Relaxed structures from a DFT study of B on C's site at the coherent twin boundary on (111) in C (Fd-3m)

They can include metastable forms and reference structures, such as a clean host or a free molecule. Learned potentials proposed many of the starting structures, and made any amorphous part.

A guest at one site (BC431, charge -1), relaxed in r2SCAN:
432
Lattice="7.5515 -4.3599 0 0 8.7197 0 0 0 37.0507" pbc="T T T"
C 3.78 -2.182 1.516
C 6.298 -2.17 1.52
B 0.001 0 1.514
C 2.524 -0.009 1.52
C 5.035 0 1.517
C 1.255 2.19 1.52
C 3.773 2.178 1.516
C 6.283 2.178 1.52
C 0.001 4.364 1.516
C 2.518 4.36 1.517
C 5.028 4.351 1.52
C 1.27 6.538 1.52
C 5.038 -2.908 2.026
C 1.29 -0.744 2.039
C 3.784 -0.727 2.025
C 6.29 -0.72 2.025
C 5.031 1.447 2.025
C 0.001 1.488 2.039
C 2.515 1.451 2.026
C 1.263 3.639 2.025
C 3.769 3.633 2.025
C 6.263 3.615 2.039
C 0.001 5.816 2.026
C 2.521 5.807 2.025
C 5.036 -2.908 3.569
C 1.269 -0.733 3.569
C 3.778 -0.728 3.571
C 6.294 -0.725 3.571
C 0.001 1.465 3.569
C 2.516 1.452 3.569
C 5.033 1.452 3.571
C 1.259 3.635 3.571
C 3.775 3.632 3.571
C 6.283 3.627 3.569
C 0.001 5.815 3.569
C 2.52 5.812 3.571
C 6.294 -3.634 4.08
C 2.521 -1.455 4.091
C 5.036 -1.454 4.083
C 1.258 0.726 4.08
C 3.776 0.726 4.083
C 6.293 0.727 4.083
C 0.001 2.91 4.091
C 2.517 2.906 4.083
C 5.032 2.905 4.091
C 1.26 5.087 4.083
C 3.777 5.085 4.083
C 0.001 7.267 4.08
C 6.293 -3.633 5.622
C 2.521 -1.456 5.628
C 5.036 -1.454 5.625
C 1.259 0.727 5.622
C 3.776 0.726 5.625
C 6.293 0.727 5.625
C 0.001 2.911 5.628
C 2.517 2.906 5.625
C 5.031 2.904 5.628
C 1.259 5.087 5.625
C 3.777 5.086 5.625
C 0.001 7.266 5.622
C 3.778 -2.181 6.141
C 6.294 -2.18 6.139
C 0.001 0 6.136
C 2.518 -0.001 6.139
C 5.035 0 6.139
C 1.259 2.18 6.139
C 3.775 2.179 6.141
C 6.293 2.18 6.139
C 0.001 4.361 6.141
C 2.518 4.36 6.139
C 5.035 4.359 6.139
C 1.26 6.54 6.139
C 3.777 -2.181 7.68
C 6.294 -2.18 7.679
C 0.001 0 7.678
C 2.518 0 7.679
C 5.035 0 7.679
C 1.259 2.18 7.679
C 3.775 2.179 7.68
C 6.293 2.18 7.679
C 0.001 4.361 7.68
C 2.518 4.36 7.679
C 5.035 4.36 7.679
C 1.259 6.54 7.679
C 5.035 -2.907 8.197
C 1.259 -0.727 8.196
C 3.776 -0.727 8.196
C 6.293 -0.727 8.196
C 0.001 1.453 8.196
C 2.517 1.453 8.197
C 5.035 1.453 8.196
C 1.259 3.633 8.196
C 3.776 3.633 8.196
C 6.294 3.633 8.196
C 0.001 5.814 8.197
C 2.518 5.813 8.196
C 5.035 -2.907 9.762
C 1.259 -0.727 9.761
C 3.776 -0.727 9.762
C 6.293 -0.727 9.762
C 0.001 1.453 9.761
C 2.517 1.453 9.762
C 5.035 1.453 9.762
C 1.259 3.633 9.762
C 3.776 3.633 9.762
C 6.293 3.633 9.761
C 0.001 5.813 9.762
C 2.518 5.813 9.762
C 3.776 -2.18 10.279
C 6.294 -2.18 10.279
C 0.001 0 10.279
C 2.518 0 10.279
C 5.035 0 10.279
C 1.259 2.18 10.279
C 3.776 2.18 10.279
C 6.293 2.18 10.279
C 0.001 4.36 10.279
C 2.518 4.36 10.279
C 5.035 4.36 10.279
C 1.259 6.54 10.279
C 3.776 -2.18 11.819
C 6.293 -2.18 11.819
C 0.001 0 11.819
C 2.518 0 11.819
C 5.035 0 11.819
C 1.259 2.18 11.819
C 3.776 2.18 11.819
C 6.293 2.18 11.819
C 0.001 4.36 11.819
C 2.518 4.36 11.819
C 5.035 4.36 11.819
C 1.259 6.54 11.819
C 6.293 -3.633 12.333
C 2.518 -1.453 12.333
C 5.035 -1.453 12.333
C 1.259 0.726 12.333
C 3.776 0.726 12.333
C 6.293 0.727 12.333
C 0.001 2.906 12.333
C 2.518 2.906 12.333
C 5.035 2.906 12.333
C 1.259 5.086 12.333
C 3.776 5.086 12.333
C 0.001 7.266 12.333
C 6.293 -3.633 13.874
C 2.518 -1.453 13.874
C 5.035 -1.453 13.874
C 1.259 0.726 13.874
C 3.776 0.726 13.874
C 6.293 0.726 13.874
C 0.001 2.906 13.874
C 2.518 2.906 13.874
C 5.035 2.906 13.874
C 1.259 5.086 13.874
C 3.776 5.086 13.874
C 0.001 7.266 13.874
C 5.035 -2.907 14.388
C 1.259 -0.727 14.388
C 3.776 -0.727 14.388
C 6.293 -0.727 14.388
C 0.001 1.453 14.388
C 2.518 1.453 14.388
C 5.035 1.453 14.388
C 1.259 3.633 14.388
C 3.776 3.633 14.388
C 6.293 3.633 14.388
C 0.001 5.813 14.388
C 2.518 5.813 14.388
C 5.035 -2.907 15.929
C 1.259 -0.727 15.929
C 3.776 -0.727 15.929
C 6.293 -0.727 15.929
C 0.001 1.453 15.929
C 2.518 1.453 15.929
C 5.035 1.453 15.929
C 1.259 3.633 15.929
C 3.776 3.633 15.929
C 6.293 3.633 15.929
C 0.001 5.813 15.929
C 2.518 5.813 15.929
C 3.776 -2.18 16.443
C 6.293 -2.18 16.443
C 0.001 0 16.443
C 2.518 0 16.443
C 5.035 0 16.443
C 1.259 2.18 16.443
C 3.776 2.18 16.443
C 6.293 2.18 16.443
C 0.001 4.36 16.443
C 2.518 4.36 16.443
C 5.035 4.36 16.443
C 1.259 6.54 16.443
C 3.776 -2.18 17.983
C 6.293 -2.18 17.983
C 0.001 0 17.983
C 2.518 0 17.983
C 5.035 0 17.983
C 1.259 2.18 17.983
C 3.776 2.18 17.983
C 6.293 2.18 17.983
C 0.001 4.36 17.983
C 2.518 4.36 17.983
C 5.035 4.36 17.983
C 1.259 6.54 17.983
C 6.293 -3.633 18.497
C 2.518 -1.453 18.497
C 5.035 -1.453 18.497
C 1.259 0.726 18.497
C 3.776 0.726 18.497
C 6.293 0.726 18.497
C 0.001 2.906 18.497
C 2.518 2.906 18.497
C 5.035 2.906 18.497
C 1.259 5.086 18.497
C 3.776 5.086 18.497
C 0.001 7.266 18.497
C 6.293 -3.633 20.038
C 2.518 -1.453 20.038
C 5.035 -1.453 20.038
C 1.259 0.726 20.038
C 3.776 0.726 20.038
C 6.293 0.726 20.038
C 0.001 2.906 20.038
C 2.518 2.906 20.038
C 5.035 2.906 20.038
C 1.259 5.086 20.038
C 3.776 5.086 20.038
C 0.001 7.266 20.038
C 5.035 -2.907 20.552
C 1.259 -0.727 20.552
C 3.776 -0.727 20.552
C 6.293 -0.727 20.552
C 0.001 1.453 20.552
C 2.518 1.453 20.552
C 5.035 1.453 20.552
C 1.259 3.633 20.552
C 3.776 3.633 20.552
C 6.293 3.633 20.552
C 0.001 5.813 20.552
C 2.518 5.813 20.552
C 5.035 -2.907 22.093
C 1.259 -0.727 22.093
C 3.776 -0.727 22.093
C 6.293 -0.727 22.093
C 0.001 1.453 22.093
C 2.518 1.453 22.093
C 5.035 1.453 22.093
C 1.259 3.633 22.093
C 3.776 3.633 22.093
C 6.293 3.633 22.093
C 0.001 5.813 22.093
C 2.518 5.813 22.093
C 3.776 -2.18 22.607
C 6.293 -2.18 22.607
C 0.001 0 22.607
C 2.518 0 22.607
C 5.035 0 22.607
C 1.259 2.18 22.607
C 3.776 2.18 22.607
C 6.293 2.18 22.607
C 0.001 4.36 22.607
C 2.518 4.36 22.607
C 5.035 4.36 22.607
C 1.259 6.54 22.607
C 3.776 -2.18 24.148
C 6.293 -2.18 24.148
C 0.001 0 24.148
C 2.518 0 24.148
C 5.035 0 24.148
C 1.259 2.18 24.148
C 3.776 2.18 24.148
C 6.293 2.18 24.148
C 0.001 4.36 24.148
C 2.518 4.36 24.148
C 5.035 4.36 24.148
C 1.259 6.54 24.148
C 6.293 -3.633 24.662
C 2.518 -1.453 24.662
C 5.035 -1.453 24.662
C 1.259 0.726 24.662
C 3.776 0.726 24.662
C 6.293 0.726 24.662
C 0.001 2.906 24.662
C 2.518 2.906 24.662
C 5.035 2.906 24.662
C 1.259 5.086 24.662
C 3.776 5.086 24.662
C 0.001 7.266 24.662
C 6.293 -3.633 26.201
C 2.518 -1.453 26.201
C 5.035 -1.453 26.201
C 1.259 0.726 26.201
C 3.776 0.726 26.201
C 6.293 0.726 26.201
C 0.001 2.906 26.201
C 2.518 2.906 26.201
C 5.035 2.906 26.201
C 1.259 5.086 26.201
C 3.776 5.086 26.201
C 0.001 7.266 26.201
C 5.035 -2.907 26.719
C 1.259 -0.727 26.719
C 3.776 -0.727 26.719
C 6.293 -0.727 26.719
C 0.001 1.453 26.719
C 2.518 1.453 26.719
C 5.035 1.453 26.719
C 1.259 3.633 26.719
C 3.776 3.633 26.719
C 6.293 3.633 26.719
C 0.001 5.813 26.719
C 2.518 5.813 26.719
C 5.035 -2.907 28.284
C 1.259 -0.727 28.284
C 3.776 -0.727 28.284
C 6.293 -0.727 28.284
C 0.001 1.453 28.284
C 2.518 1.453 28.284
C 5.035 1.453 28.284
C 1.259 3.633 28.284
C 3.776 3.633 28.284
C 6.293 3.633 28.284
C 0.001 5.813 28.284
C 2.518 5.813 28.284
C 6.293 -3.633 28.802
C 2.518 -1.453 28.801
C 5.035 -1.453 28.801
C 1.259 0.726 28.802
C 3.776 0.726 28.801
C 6.293 0.726 28.801
C 0.001 2.906 28.801
C 2.518 2.906 28.801
C 5.035 2.906 28.801
C 1.259 5.086 28.801
C 3.776 5.086 28.801
C 0.001 7.266 28.802
C 6.293 -3.633 30.341
C 2.518 -1.453 30.341
C 5.035 -1.453 30.341
C 1.259 0.726 30.341
C 3.776 0.727 30.341
C 6.293 0.726 30.341
C 0.001 2.906 30.341
C 2.518 2.906 30.341
C 5.035 2.906 30.341
C 1.259 5.086 30.341
C 3.776 5.086 30.341
C 0.001 7.266 30.341
C 3.776 -2.18 30.855
C 6.293 -2.18 30.855
C 0.001 0 30.856
C 2.518 0 30.855
C 5.035 0 30.856
C 1.259 2.18 30.855
C 3.777 2.18 30.855
C 6.293 2.18 30.855
C 0.001 4.359 30.855
C 2.518 4.36 30.856
C 5.035 4.36 30.855
C 1.259 6.539 30.855
C 3.776 -2.18 32.396
C 6.293 -2.18 32.396
C 0.001 0 32.397
C 2.518 0 32.396
C 5.035 0 32.397
C 1.259 2.18 32.396
C 3.777 2.18 32.396
C 6.293 2.179 32.396
C 0.001 4.359 32.396
C 2.518 4.36 32.397
C 5.034 4.36 32.396
C 1.259 6.539 32.396
C 5.033 -2.906 32.909
C 1.26 -0.727 32.91
C 3.776 -0.727 32.911
C 6.293 -0.727 32.911
C 0.001 1.454 32.91
C 2.52 1.454 32.909
C 5.035 1.453 32.911
C 1.259 3.633 32.911
C 3.776 3.633 32.911
C 6.293 3.633 32.91
C 0.001 5.811 32.909
C 2.517 5.813 32.911
C 5.033 -2.906 34.448
C 2.519 1.454 34.448
C 0.001 5.811 34.448
C 1.26 -0.727 34.451
C 3.776 -0.727 34.453
C 6.293 -0.727 34.453
C 0.001 1.454 34.451
C 5.035 1.453 34.453
C 1.259 3.633 34.453
C 3.776 3.633 34.453
C 6.293 3.633 34.451
C 2.518 5.813 34.453
C 6.288 -3.63 34.961
C 2.518 -1.453 34.967
C 5.035 -1.453 34.966
C 1.265 0.73 34.961
C 3.776 0.727 34.966
C 6.294 0.726 34.966
C 0.001 2.906 34.967
C 2.518 2.906 34.966
C 5.035 2.906 34.967
C 1.259 5.086 34.966
C 3.776 5.087 34.966
C 0.001 7.26 34.961
C 6.297 -3.635 36.498
C 2.517 -1.453 36.51
C 5.037 -1.454 36.51
C 1.256 0.725 36.498
C 3.775 0.725 36.51
C 6.293 0.728 36.51
C 0.001 2.906 36.51
C 2.516 2.906 36.51
C 5.035 2.907 36.51
C 1.259 5.088 36.51
C 3.778 5.085 36.51
C 0.001 7.27 36.498
C 3.777 -2.181 37.023
C 6.295 -2.182 37.023
C 0.001 0 36.984
C 2.516 -0.001 37.023
C 5.035 0 37.022
C 1.258 2.178 37.023
C 3.775 2.179 37.023
C 6.294 2.182 37.023
C 0.001 4.361 37.023
C 2.518 4.36 37.022
C 5.037 4.359 37.023
C 1.259 6.542 37.023

A guest at one site (BC431, charge -1), relaxed in r2SCAN:
432
Lattice="7.5515 -4.3599 0 0 8.7197 0 0 0 37.0507" pbc="T T T"
C 3.775 -2.179 1.513
C 6.294 -2.182 1.512
C 2.515 0.001 1.512
C 5.035 0 1.513
C 1.258 2.178 1.512
C 3.777 2.181 1.513
C 6.295 2.181 1.512
C 0 4.358 1.513
C 2.518 4.36 1.513
C 5.037 4.36 1.512
C 1.257 6.541 1.512
C 0 0 1.552
C 5.035 -2.907 2.025
C 1.256 -0.725 2.038
C 3.775 -0.726 2.026
C 6.293 -0.729 2.026
C 0 1.449 2.038
C 2.517 1.453 2.025
C 5.037 1.454 2.026
C 1.259 3.631 2.026
C 3.778 3.634 2.026
C 6.297 3.635 2.038
C 0 5.813 2.025
C 2.516 5.814 2.026
C 5.035 -2.907 3.569
C 1.265 -0.73 3.575
C 3.776 -0.727 3.569
C 6.294 -0.726 3.569
C 0 1.46 3.575
C 2.518 1.453 3.569
C 5.034 1.453 3.569
C 1.259 3.634 3.569
C 3.776 3.633 3.569
C 6.288 3.63 3.575
C 0 5.813 3.569
C 2.518 5.813 3.569
C 6.293 -3.633 4.085
C 2.519 -1.454 4.088
C 5.035 -1.453 4.083
C 1.26 0.727 4.085
C 3.776 0.727 4.083
C 6.293 0.727 4.083
C 0 2.908 4.088
C 2.517 2.907 4.083
C 5.033 2.906 4.088
C 1.259 5.087 4.083
C 3.776 5.086 4.083
C 0 7.266 4.085
C 6.293 -3.633 5.625
C 2.519 -1.454 5.627
C 5.035 -1.453 5.625
C 1.26 0.727 5.625
C 3.776 0.726 5.625
C 6.293 0.727 5.625
C 0 2.909 5.627
C 2.517 2.907 5.625
C 5.033 2.906 5.627
C 1.259 5.087 5.625
C 3.776 5.086 5.625
C 0 7.266 5.625
C 3.777 -2.18 6.14
C 6.293 -2.179 6.14
C 0 0 6.139
C 2.518 0 6.14
C 5.035 0 6.139
C 1.259 2.18 6.14
C 3.775 2.18 6.14
C 6.293 2.18 6.14
C 0 4.361 6.14
C 2.518 4.36 6.139
C 5.034 4.36 6.14
C 1.259 6.54 6.14
C 3.777 -2.18 7.68
C 6.293 -2.18 7.679
C 0 0 7.679
C 2.518 0 7.679
C 5.035 0 7.679
C 1.259 2.18 7.679
C 3.776 2.18 7.68
C 6.293 2.18 7.679
C 0 4.361 7.68
C 2.518 4.36 7.679
C 5.035 4.36 7.679
C 1.259 6.54 7.679
C 5.035 -2.907 8.197
C 1.259 -0.727 8.196
C 3.776 -0.727 8.197
C 6.293 -0.726 8.197
C 0 1.453 8.196
C 2.517 1.453 8.197
C 5.035 1.453 8.197
C 1.259 3.633 8.197
C 3.776 3.633 8.197
C 6.293 3.633 8.196
C 0 5.813 8.197
C 2.518 5.813 8.197
C 5.035 -2.907 9.762
C 1.259 -0.727 9.762
C 3.776 -0.727 9.762
C 6.293 -0.727 9.762
C 0 1.453 9.762
C 2.517 1.453 9.762
C 5.035 1.453 9.762
C 1.259 3.633 9.762
C 3.776 3.633 9.762
C 6.293 3.633 9.762
C 0 5.813 9.762
C 2.518 5.813 9.762
C 3.776 -2.18 10.279
C 6.293 -2.18 10.279
C 0 0 10.279
C 2.518 0 10.279
C 5.035 0 10.279
C 1.259 2.18 10.279
C 3.776 2.18 10.279
C 6.293 2.18 10.279
C 0 4.36 10.279
C 2.518 4.36 10.279
C 5.035 4.36 10.279
C 1.259 6.54 10.279
C 3.776 -2.18 11.819
C 6.293 -2.18 11.819
C 0 0 11.819
C 2.518 0 11.819
C 5.035 0 11.819
C 1.259 2.18 11.819
C 3.776 2.18 11.819
C 6.293 2.18 11.819
C 0 4.36 11.819
C 2.518 4.36 11.819
C 5.035 4.36 11.819
C 1.259 6.54 11.819
C 6.293 -3.633 12.333
C 2.518 -1.453 12.333
C 5.035 -1.453 12.333
C 1.259 0.727 12.333
C 3.776 0.727 12.333
C 6.293 0.727 12.333
C 0 2.907 12.333
C 2.518 2.907 12.333
C 5.035 2.907 12.333
C 1.259 5.087 12.333
C 3.776 5.087 12.333
C 0 7.266 12.333
C 6.293 -3.633 13.874
C 2.518 -1.453 13.874
C 5.035 -1.453 13.874
C 1.259 0.727 13.874
C 3.776 0.727 13.874
C 6.293 0.727 13.874
C 0 2.907 13.874
C 2.518 2.907 13.874
C 5.035 2.907 13.874
C 1.259 5.087 13.874
C 3.776 5.087 13.874
C 0 7.266 13.874
C 5.035 -2.907 14.388
C 1.259 -0.727 14.388
C 3.776 -0.727 14.388
C 6.293 -0.727 14.388
C 0 1.453 14.388
C 2.518 1.453 14.388
C 5.035 1.453 14.388
C 1.259 3.633 14.388
C 3.776 3.633 14.388
C 6.293 3.633 14.388
C 0 5.813 14.388
C 2.518 5.813 14.388
C 5.035 -2.907 15.929
C 1.259 -0.727 15.929
C 3.776 -0.727 15.929
C 6.293 -0.727 15.929
C 0 1.453 15.929
C 2.518 1.453 15.929
C 5.035 1.453 15.929
C 1.259 3.633 15.929
C 3.776 3.633 15.929
C 6.293 3.633 15.929
C 0 5.813 15.929
C 2.518 5.813 15.929
C 3.776 -2.18 16.443
C 6.293 -2.18 16.443
C 0 0 16.443
C 2.518 0 16.443
C 5.035 0 16.443
C 1.259 2.18 16.443
C 3.776 2.18 16.443
C 6.293 2.18 16.443
C 0 4.36 16.443
C 2.518 4.36 16.443
C 5.035 4.36 16.443
C 1.259 6.54 16.443
C 3.776 -2.18 17.984
C 6.293 -2.18 17.984
C 0 0 17.984
C 2.518 0 17.984
C 5.035 0 17.984
C 1.259 2.18 17.984
C 3.776 2.18 17.984
C 6.293 2.18 17.984
C 0 4.36 17.984
C 2.518 4.36 17.984
C 5.035 4.36 17.984
C 1.259 6.54 17.984
C 6.293 -3.633 18.498
C 2.518 -1.453 18.498
C 5.035 -1.453 18.498
C 1.259 0.727 18.498
C 3.776 0.727 18.498
C 6.293 0.727 18.498
C 0 2.907 18.498
C 2.518 2.907 18.498
C 5.035 2.907 18.498
C 1.259 5.087 18.498
C 3.776 5.087 18.498
C 0 7.266 18.498
C 6.293 -3.633 20.038
C 2.518 -1.453 20.038
C 5.035 -1.453 20.038
C 1.259 0.727 20.038
C 3.776 0.727 20.038
C 6.293 0.727 20.038
C 0 2.907 20.038
C 2.518 2.907 20.038
C 5.035 2.907 20.038
C 1.259 5.087 20.038
C 3.776 5.087 20.038
C 0 7.266 20.038
C 5.035 -2.907 20.552
C 1.259 -0.727 20.552
C 3.776 -0.727 20.552
C 6.293 -0.727 20.552
C 0 1.453 20.552
C 2.518 1.453 20.552
C 5.035 1.453 20.552
C 1.259 3.633 20.552
C 3.776 3.633 20.552
C 6.293 3.633 20.552
C 0 5.813 20.552
C 2.518 5.813 20.552
C 5.035 -2.907 22.093
C 1.259 -0.727 22.093
C 3.776 -0.727 22.093
C 6.293 -0.727 22.093
C 0 1.453 22.093
C 2.518 1.453 22.093
C 5.035 1.453 22.093
C 1.259 3.633 22.093
C 3.776 3.633 22.093
C 6.293 3.633 22.093
C 0 5.813 22.093
C 2.518 5.813 22.093
C 3.776 -2.18 22.607
C 6.293 -2.18 22.607
C 0 0 22.607
C 2.518 0 22.607
C 5.035 0 22.607
C 1.259 2.18 22.607
C 3.776 2.18 22.607
C 6.293 2.18 22.607
C 0 4.36 22.607
C 2.518 4.36 22.607
C 5.035 4.36 22.607
C 1.259 6.54 22.607
C 3.776 -2.18 24.148
C 6.293 -2.18 24.148
C 0 0 24.148
C 2.518 0 24.148
C 5.035 0 24.148
C 1.259 2.18 24.148
C 3.776 2.18 24.148
C 6.293 2.18 24.148
C 0 4.36 24.148
C 2.518 4.36 24.148
C 5.035 4.36 24.148
C 1.259 6.54 24.148
C 6.293 -3.633 24.662
C 2.518 -1.453 24.662
C 5.035 -1.453 24.662
C 1.259 0.727 24.662
C 3.776 0.727 24.662
C 6.293 0.727 24.662
C 0 2.907 24.662
C 2.518 2.907 24.662
C 5.035 2.907 24.662
C 1.259 5.087 24.662
C 3.776 5.087 24.662
C 0 7.266 24.662
C 6.293 -3.633 26.202
C 2.518 -1.453 26.202
C 5.035 -1.453 26.202
C 1.259 0.727 26.202
C 3.776 0.727 26.202
C 6.293 0.727 26.202
C 0 2.907 26.202
C 2.518 2.907 26.202
C 5.035 2.907 26.202
C 1.259 5.087 26.202
C 3.776 5.087 26.202
C 0 7.266 26.202
C 5.035 -2.907 26.719
C 1.259 -0.727 26.719
C 3.776 -0.727 26.719
C 6.293 -0.727 26.719
C 0 1.453 26.719
C 2.518 1.453 26.719
C 5.035 1.453 26.719
C 1.259 3.633 26.719
C 3.776 3.633 26.719
C 6.293 3.633 26.719
C 0 5.813 26.719
C 2.518 5.813 26.719
C 5.035 -2.907 28.284
C 1.259 -0.727 28.284
C 3.776 -0.727 28.284
C 6.293 -0.727 28.284
C 0 1.453 28.284
C 2.518 1.453 28.284
C 5.035 1.453 28.284
C 1.259 3.633 28.284
C 3.776 3.633 28.284
C 6.293 3.633 28.284
C 0 5.813 28.284
C 2.517 5.813 28.284
C 6.293 -3.633 28.802
C 2.517 -1.453 28.801
C 5.035 -1.453 28.802
C 1.259 0.727 28.802
C 3.776 0.727 28.802
C 6.293 0.727 28.802
C 0 2.906 28.801
C 2.518 2.907 28.802
C 5.035 2.907 28.801
C 1.259 5.086 28.802
C 3.776 5.087 28.802
C 0 7.267 28.802
C 6.293 -3.633 30.342
C 2.517 -1.453 30.341
C 5.035 -1.453 30.342
C 1.259 0.727 30.342
C 3.776 0.727 30.342
C 6.293 0.726 30.342
C 0 2.906 30.341
C 2.518 2.907 30.342
C 5.035 2.907 30.341
C 1.259 5.086 30.342
C 3.776 5.087 30.342
C 0 7.267 30.342
C 3.775 -2.179 30.855
C 6.293 -2.18 30.856
C 0 0 30.857
C 2.518 0 30.856
C 5.035 0 30.856
C 1.259 2.18 30.856
C 3.777 2.181 30.855
C 6.293 2.18 30.856
C 0 4.359 30.855
C 2.518 4.36 30.856
C 5.035 4.36 30.856
C 1.259 6.54 30.856
C 3.775 -2.179 32.395
C 6.293 -2.18 32.397
C 0 0 32.399
C 2.518 0.001 32.397
C 5.035 0 32.397
C 1.259 2.18 32.397
C 3.778 2.181 32.395
C 6.294 2.18 32.397
C 0 4.358 32.395
C 2.518 4.36 32.397
C 5.035 4.36 32.397
C 1.259 6.539 32.397
C 5.031 -2.904 32.908
C 1.259 -0.727 32.913
C 3.775 -0.726 32.911
C 6.293 -0.728 32.911
C 0 1.453 32.913
C 2.521 1.455 32.908
C 5.036 1.454 32.911
C 1.259 3.632 32.911
C 3.777 3.634 32.911
C 6.293 3.633 32.913
C 0 5.809 32.908
C 2.517 5.813 32.911
C 5.032 -2.905 34.445
C 2.52 1.455 34.445
C 0 5.81 34.445
C 1.258 -0.726 34.456
C 3.776 -0.726 34.453
C 6.293 -0.728 34.453
C 0 1.452 34.456
C 5.036 1.453 34.453
C 1.259 3.632 34.453
C 3.777 3.634 34.453
C 6.294 3.634 34.456
C 2.517 5.813 34.453
C 6.283 -3.627 34.966
C 2.516 -1.452 34.967
C 5.033 -1.452 34.965
C 1.269 0.733 34.966
C 3.778 0.728 34.965
C 6.294 0.725 34.965
C 0 2.905 34.967
C 2.52 2.907 34.965
C 5.036 2.907 34.967
C 1.259 5.084 34.965
C 3.774 5.088 34.965
C 0 7.254 34.966
C 6.263 -3.616 36.496
C 2.515 -1.452 36.509
C 5.031 -1.447 36.51
C 1.289 0.744 36.496
C 3.784 0.727 36.51
C 6.29 0.72 36.51
C 0 2.903 36.509
C 2.521 2.913 36.51
C 5.038 2.908 36.509
C 1.263 5.08 36.51
C 3.769 5.087 36.51
C 0 7.231 36.496
C 3.773 -2.178 37.02
C 6.283 -2.179 37.016
B 0 0 37.021
C 2.524 0.008 37.016
C 5.035 0 37.019
C 1.27 2.181 37.016
C 3.78 2.182 37.02
C 6.297 2.17 37.016
C 0 4.356 37.02
C 2.518 4.36 37.019
C 5.028 4.368 37.016
C 1.255 6.53 37.016
